Relaxed structures from a DFT study of Sn at the coincidence interface of Cu(111) with Ti-terminated TiN(111)

They can include metastable forms and reference structures, such as a clean host or a free molecule. Learned potentials proposed many of the starting structures, and made any amorphous part.

A slab (Cu84N27SnTi36, net moment 3.9 μB), relaxed in r2SCAN with the first 30 atoms held:
148
Lattice="7.5849 4.3791 0 -7.5849 4.3791 0 0 0 34.93" pbc="T T F"
N -1.696 2.94 12.618
N 3.361 2.94 12.618
N 0.833 7.319 12.618
N 0.833 1.48 12.66
N -4.224 4.399 12.66
N 0.833 4.399 12.66
N 5.889 4.399 12.66
N -1.696 5.859 12.66
N 3.361 5.859 12.66
Ti -2.523 1.507 13.802
Ti 2.534 1.507 13.802
Ti -0.041 2.94 13.802
Ti 5.015 2.94 13.802
Ti -2.523 4.372 13.802
Ti 2.534 4.372 13.802
Ti 0.006 5.886 13.802
Ti 2.487 7.319 13.802
Ti 0.006 8.751 13.802
Cu -1.696 2.94 16.009
Cu 3.361 2.94 16.009
Cu 0.833 7.319 16.009
Cu -0.502 0.866 16.082
Cu -4.089 2.943 16.082
Cu 0.968 2.943 16.082
Cu -5.553 5.011 16.082
Cu -0.496 5.011 16.082
Cu 4.561 5.011 16.082
Cu -3.03 5.244 16.082
Cu 2.026 5.245 16.082
Cu -1.56 7.322 16.082
Sn -1.696 2.944 4.221
Ti -0.017 0.032 6.484
Ti -2.535 1.485 6.514
Ti 2.521 1.484 6.5
Ti -5.053 2.94 6.483
Ti -0.016 2.94 6.514
Ti 5.041 2.939 6.5
Ti -2.535 4.394 6.514
Ti 2.521 4.395 6.501
Ti -0.017 5.847 6.483
N -5.911 4.396 7.643
N 1.674 5.862 7.643
N -0.849 7.319 7.643
N -0.849 1.473 7.663
N -3.389 2.939 7.664
N 1.687 2.939 7.66
N -0.849 4.406 7.664
N 4.198 4.389 7.66
N -3.387 5.869 7.66
Ti 0.836 1.479 8.881
Ti -1.695 2.939 8.879
Ti 3.361 2.939 8.878
Ti -4.226 4.402 8.881
Ti 0.836 4.4 8.881
Ti 5.888 4.396 8.881
Ti -1.697 5.862 8.881
Ti 3.359 5.856 8.881
Ti 0.833 7.318 8.864
N -0.01 0.02 10.145
N -5.067 2.94 10.145
N -0.01 5.86 10.145
N -2.539 1.478 10.15
N 2.518 1.479 10.152
N -0.008 2.94 10.151
N 5.047 2.94 10.152
N -2.539 4.401 10.15
N 2.518 4.4 10.152
Ti -0.851 1.476 11.424
Ti -3.386 2.94 11.424
Ti 1.671 2.94 11.425
Ti -5.908 4.402 11.421
Ti -0.851 4.403 11.424
Ti 4.206 4.403 11.425
Ti -3.379 5.856 11.426
Ti 1.677 5.857 11.421
Ti -0.856 7.319 11.421
Cu -2.936 2.189 18.154
Cu -0.421 2.24 18.154
Cu 2.12 2.189 18.154
Cu -6.779 4.392 18.154
Cu -4.222 4.401 18.158
Cu -1.722 4.392 18.154
Cu 0.835 4.401 18.158
Cu 3.334 4.392 18.154
Cu 5.892 4.401 18.158
Cu -2.949 6.619 18.154
Cu -0.408 6.568 18.154
Cu 2.108 6.619 18.154
Cu -1.688 1.482 20.222
Cu 0.836 1.48 20.215
Cu -5.488 3.675 20.222
Cu -2.961 3.666 20.223
Cu -0.431 3.675 20.222
Cu 2.095 3.666 20.222
Cu 4.625 3.675 20.222
Cu -4.216 5.861 20.222
Cu -1.692 5.859 20.215
Cu 0.841 5.861 20.222
Cu 3.364 5.859 20.215
Cu -0.433 8.045 20.223
Cu -0.429 0.751 22.286
Cu -4.223 2.939 22.286
Cu -1.694 2.941 22.285
Cu 0.834 2.939 22.286
Cu 3.363 2.941 22.285
Cu -5.486 5.131 22.285
Cu -2.957 5.13 22.286
Cu -0.43 5.131 22.285
Cu 2.1 5.13 22.286
Cu 4.627 5.131 22.285
Cu -1.694 7.319 22.286
Cu 0.835 7.32 22.286
Cu -2.956 2.212 24.351
Cu -0.427 2.212 24.352
Cu 2.101 2.212 24.351
Cu -6.748 4.401 24.351
Cu -4.22 4.402 24.351
Cu -1.691 4.401 24.351
Cu 0.837 4.402 24.351
Cu 3.365 4.401 24.351
Cu 5.893 4.402 24.351
Cu -2.955 6.591 24.352
Cu -0.427 6.591 24.351
Cu 2.101 6.591 24.352
Cu -1.688 1.484 26.411
Cu 0.84 1.484 26.41
Cu -5.481 3.673 26.411
Cu -2.953 3.674 26.41
Cu -0.424 3.673 26.411
Cu 2.104 3.674 26.41
Cu 4.632 3.673 26.411
Cu -4.217 5.863 26.411
Cu -1.688 5.863 26.41
Cu 0.84 5.863 26.411
Cu 3.369 5.863 26.41
Cu -0.424 8.053 26.41
Cu -0.425 0.754 28.452
Cu -4.217 2.943 28.452
Cu -1.689 2.944 28.453
Cu 0.839 2.943 28.452
Cu 3.368 2.943 28.453
Cu -5.481 5.133 28.452
Cu -2.953 5.133 28.452
Cu -0.425 5.133 28.452
Cu 2.104 5.133 28.452
Cu 4.632 5.133 28.452
Cu -1.689 7.322 28.452
Cu 0.84 7.323 28.453

A slab (Cu83N27SnTi36, net moment 5.6 μB), relaxed in r2SCAN with the first 30 atoms held:
147
Lattice="7.5849 4.3791 0 -7.5849 4.3791 0 0 0 34.93" pbc="T T F"
N -1.696 2.94 12.618
N 3.361 2.94 12.618
N 0.833 7.319 12.618
N 0.833 1.48 12.66
N -4.224 4.399 12.66
N 0.833 4.399 12.66
N 5.889 4.399 12.66
N -1.696 5.859 12.66
N 3.361 5.859 12.66
Ti -2.523 1.507 13.802
Ti 2.534 1.507 13.802
Ti -0.041 2.94 13.802
Ti 5.015 2.94 13.802
Ti -2.523 4.372 13.802
Ti 2.534 4.372 13.802
Ti 0.006 5.886 13.802
Ti 2.487 7.319 13.802
Ti 0.006 8.751 13.802
Cu -1.696 2.94 16.009
Cu 3.361 2.94 16.009
Cu 0.833 7.319 16.009
Cu -0.502 0.866 16.082
Cu -4.089 2.943 16.082
Cu 0.968 2.943 16.082
Cu -5.553 5.011 16.082
Cu -0.496 5.011 16.082
Cu 4.561 5.011 16.082
Cu -3.03 5.244 16.082
Cu 2.026 5.245 16.082
Cu -1.56 7.322 16.082
Ti -0.01 0.019 6.502
Ti -2.538 1.479 6.502
Ti 2.519 1.479 6.502
Ti -5.067 2.939 6.502
Ti -0.01 2.939 6.502
Ti 5.046 2.939 6.502
Ti -2.538 4.398 6.502
Ti 2.518 4.398 6.502
Ti -0.01 5.859 6.502
N -0.853 1.48 7.655
N -3.38 2.939 7.655
N 1.676 2.939 7.655
N -5.909 4.399 7.656
N -0.853 4.399 7.655
N 4.204 4.399 7.656
N -3.381 5.858 7.656
N 1.676 5.859 7.656
N -0.852 7.318 7.655
Ti 0.833 1.479 8.877
Ti -1.695 2.939 8.881
Ti 3.361 2.939 8.881
Ti -4.224 4.398 8.877
Ti 0.833 4.399 8.877
Ti 5.89 4.399 8.877
Ti -1.695 5.858 8.877
Ti 3.361 5.858 8.877
Ti 0.833 7.318 8.881
N -0.01 0.019 10.15
N -2.538 1.48 10.149
N 2.519 1.48 10.149
N -5.067 2.939 10.15
N -0.01 2.939 10.15
N 5.046 2.939 10.15
N -2.538 4.399 10.149
N 2.518 4.399 10.15
N -0.01 5.859 10.15
Ti -0.85 1.476 11.424
Ti -3.386 2.939 11.424
Ti 1.671 2.939 11.424
Ti -5.907 4.404 11.424
Ti -0.851 4.404 11.424
Ti 4.206 4.404 11.424
Ti -3.379 5.855 11.424
Ti 1.678 5.855 11.425
Ti -0.858 7.319 11.424
Cu -2.936 2.189 18.155
Cu -0.42 2.24 18.155
Cu 2.121 2.19 18.154
Cu -6.78 4.392 18.154
Cu -4.222 4.401 18.159
Cu -1.722 4.393 18.155
Cu 0.836 4.401 18.159
Cu 3.334 4.392 18.154
Cu 5.891 4.4 18.159
Cu -2.95 6.619 18.154
Cu -0.407 6.568 18.154
Cu 2.108 6.62 18.154
Cu -1.687 1.481 20.22
Cu 0.837 1.479 20.215
Cu -5.489 3.675 20.222
Cu -2.962 3.667 20.221
Cu -0.43 3.676 20.221
Cu 2.097 3.666 20.222
Cu 4.625 3.674 20.222
Cu -4.216 5.861 20.222
Cu -1.693 5.861 20.215
Cu 0.841 5.862 20.222
Cu 3.363 5.858 20.214
Cu -0.432 8.045 20.223
Cu -0.427 0.752 22.285
Cu -4.222 2.939 22.284
Cu -1.693 2.941 22.282
Cu 0.835 2.94 22.284
Cu 3.364 2.942 22.286
Cu -5.484 5.13 22.287
Cu -2.955 5.131 22.285
Cu -0.429 5.132 22.284
Cu 2.099 5.129 22.288
Cu 4.627 5.132 22.283
Cu -1.693 7.322 22.288
Cu 0.835 7.32 22.286
Cu -2.955 2.212 24.349
Cu -0.429 2.212 24.35
Cu -1.692 4.399 24.349
Cu 2.101 2.21 24.351
Cu -6.748 4.402 24.35
Cu -4.216 4.398 24.354
Cu 0.831 4.398 24.356
Cu 3.364 4.401 24.352
Cu 5.892 4.407 24.354
Cu -2.955 6.59 24.351
Cu -0.429 6.592 24.351
Cu 2.1 6.59 24.352
Cu -1.689 1.499 26.427
Cu 0.834 1.486 26.407
Cu -5.478 3.673 26.406
Cu -2.94 3.667 26.426
Cu -0.437 3.665 26.428
Cu 2.1 3.673 26.406
Cu 4.634 3.676 26.406
Cu -4.215 5.86 26.407
Cu -1.688 5.856 26.407
Cu 0.838 5.86 26.407
Cu 3.374 5.865 26.406
Cu -0.426 8.055 26.406
Cu 3.368 2.942 28.444
Cu -5.478 5.131 28.44
Cu 2.102 5.131 28.442
Cu -1.688 7.325 28.441
Cu 0.839 7.323 28.444
Cu -0.401 0.721 28.463
Cu -4.258 2.94 28.463
Cu 0.881 2.941 28.465
Cu 4.61 5.098 28.465
Cu -2.969 5.17 28.464
Cu -0.406 5.17 28.465
Sn -1.687 2.944 29.083

A slab (Cu83N27SnTi36, net moment 3.9 μB), relaxed in r2SCAN with the first 30 atoms held:
147
Lattice="7.5849 4.3791 0 -7.5849 4.3791 0 0 0 34.93" pbc="T T F"
N -1.696 2.94 12.618
N 3.361 2.94 12.618
N 0.833 7.319 12.618
N 0.833 1.48 12.66
N -4.224 4.399 12.66
N 0.833 4.399 12.66
N 5.889 4.399 12.66
N -1.696 5.859 12.66
N 3.361 5.859 12.66
Ti -2.523 1.507 13.802
Ti 2.534 1.507 13.802
Ti -0.041 2.94 13.802
Ti 5.015 2.94 13.802
Ti -2.523 4.372 13.802
Ti 2.534 4.372 13.802
Ti 0.006 5.886 13.802
Ti 2.487 7.319 13.802
Ti 0.006 8.751 13.802
Cu -1.696 2.94 16.009
Cu 3.361 2.94 16.009
Cu 0.833 7.319 16.009
Cu -0.502 0.866 16.082
Cu -4.089 2.943 16.082
Cu 0.968 2.943 16.082
Cu -5.553 5.011 16.082
Cu -0.496 5.011 16.082
Cu 4.561 5.011 16.082
Cu -3.03 5.244 16.082
Cu 2.026 5.245 16.082
Cu -1.56 7.322 16.082
Sn -1.695 2.944 4.221
Ti -0.017 0.032 6.484
Ti -2.536 1.485 6.514
Ti 2.521 1.484 6.501
Ti -5.053 2.94 6.483
Ti -0.016 2.94 6.514
Ti 5.041 2.939 6.501
Ti -2.535 4.394 6.514
Ti 2.521 4.395 6.501
Ti -0.017 5.847 6.483
N -5.911 4.396 7.644
N 1.674 5.862 7.643
N -0.849 7.319 7.643
N -0.849 1.473 7.663
N -3.389 2.939 7.664
N 1.687 2.939 7.661
N -0.849 4.406 7.664
N 4.198 4.389 7.66
N -3.387 5.869 7.66
Ti 0.836 1.479 8.881
Ti -1.695 2.939 8.879
Ti 3.361 2.939 8.879
Ti -4.226 4.402 8.881
Ti 0.836 4.4 8.881
Ti 5.888 4.396 8.881
Ti -1.697 5.862 8.881
Ti 3.359 5.856 8.881
Ti 0.833 7.318 8.864
N -0.01 0.02 10.145
N -5.067 2.94 10.145
N -0.01 5.86 10.145
N -2.539 1.478 10.151
N 2.518 1.479 10.152
N -0.008 2.94 10.151
N 5.047 2.94 10.152
N -2.539 4.401 10.15
N 2.518 4.4 10.152
Ti -0.851 1.477 11.424
Ti -3.385 2.94 11.424
Ti 1.671 2.94 11.425
Ti -5.908 4.402 11.421
Ti -0.851 4.403 11.424
Ti 4.206 4.403 11.425
Ti -3.379 5.856 11.426
Ti 1.677 5.857 11.421
Ti -0.856 7.319 11.421
Cu -2.937 2.189 18.155
Cu -0.422 2.24 18.155
Cu 2.12 2.189 18.154
Cu -6.779 4.392 18.154
Cu -4.222 4.4 18.158
Cu -1.723 4.392 18.155
Cu 0.834 4.4 18.159
Cu 3.333 4.392 18.154
Cu 5.891 4.4 18.159
Cu -2.95 6.62 18.153
Cu -0.409 6.569 18.154
Cu 2.106 6.619 18.154
Cu -1.689 1.482 20.224
Cu 0.835 1.479 20.216
Cu -5.488 3.674 20.222
Cu -2.961 3.666 20.225
Cu -0.433 3.674 20.224
Cu 2.094 3.664 20.222
Cu 4.624 3.676 20.221
Cu -4.216 5.86 20.221
Cu -1.694 5.859 20.216
Cu 0.838 5.861 20.221
Cu 3.362 5.858 20.215
Cu -0.433 8.047 20.222
Cu -0.429 0.752 22.288
Cu -4.223 2.937 22.287
Cu -1.695 2.94 22.293
Cu 0.832 2.938 22.287
Cu 3.361 2.941 22.283
Cu -5.485 5.129 22.281
Cu -2.956 5.13 22.288
Cu -0.433 5.13 22.286
Cu 2.096 5.128 22.282
Cu 4.625 5.132 22.286
Cu -1.695 7.322 22.282
Cu 0.833 7.319 22.283
Cu 2.102 2.208 24.346
Cu -6.745 4.403 24.347
Cu -4.213 4.398 24.349
Cu 3.362 4.402 24.347
Cu 5.893 4.41 24.349
Cu -2.953 6.593 24.347
Cu -0.43 6.594 24.346
Cu 2.1 6.587 24.347
Cu -2.953 2.214 24.361
Cu -0.429 2.213 24.361
Cu -1.692 4.399 24.361
Cu 0.83 4.398 24.35
Cu -1.69 1.507 26.446
Cu 0.83 1.487 26.406
Cu -5.479 3.673 26.397
Cu -2.934 3.662 26.445
Cu -0.446 3.661 26.445
Cu 2.099 3.674 26.396
Cu 4.633 3.674 26.396
Cu -4.218 5.859 26.397
Cu -1.69 5.852 26.406
Cu 0.838 5.859 26.397
Cu 3.376 5.867 26.406
Cu -0.429 8.054 26.397
Cu -0.413 0.732 28.419
Cu -4.244 2.941 28.417
Cu 0.861 2.94 28.417
Cu -5.481 5.13 28.446
Cu 2.099 5.13 28.445
Cu 4.617 5.111 28.418
Cu -2.966 5.154 28.419
Cu -0.416 5.154 28.418
Cu -1.691 7.324 28.446
Cu 3.366 2.942 28.453
Cu 0.837 7.321 28.453
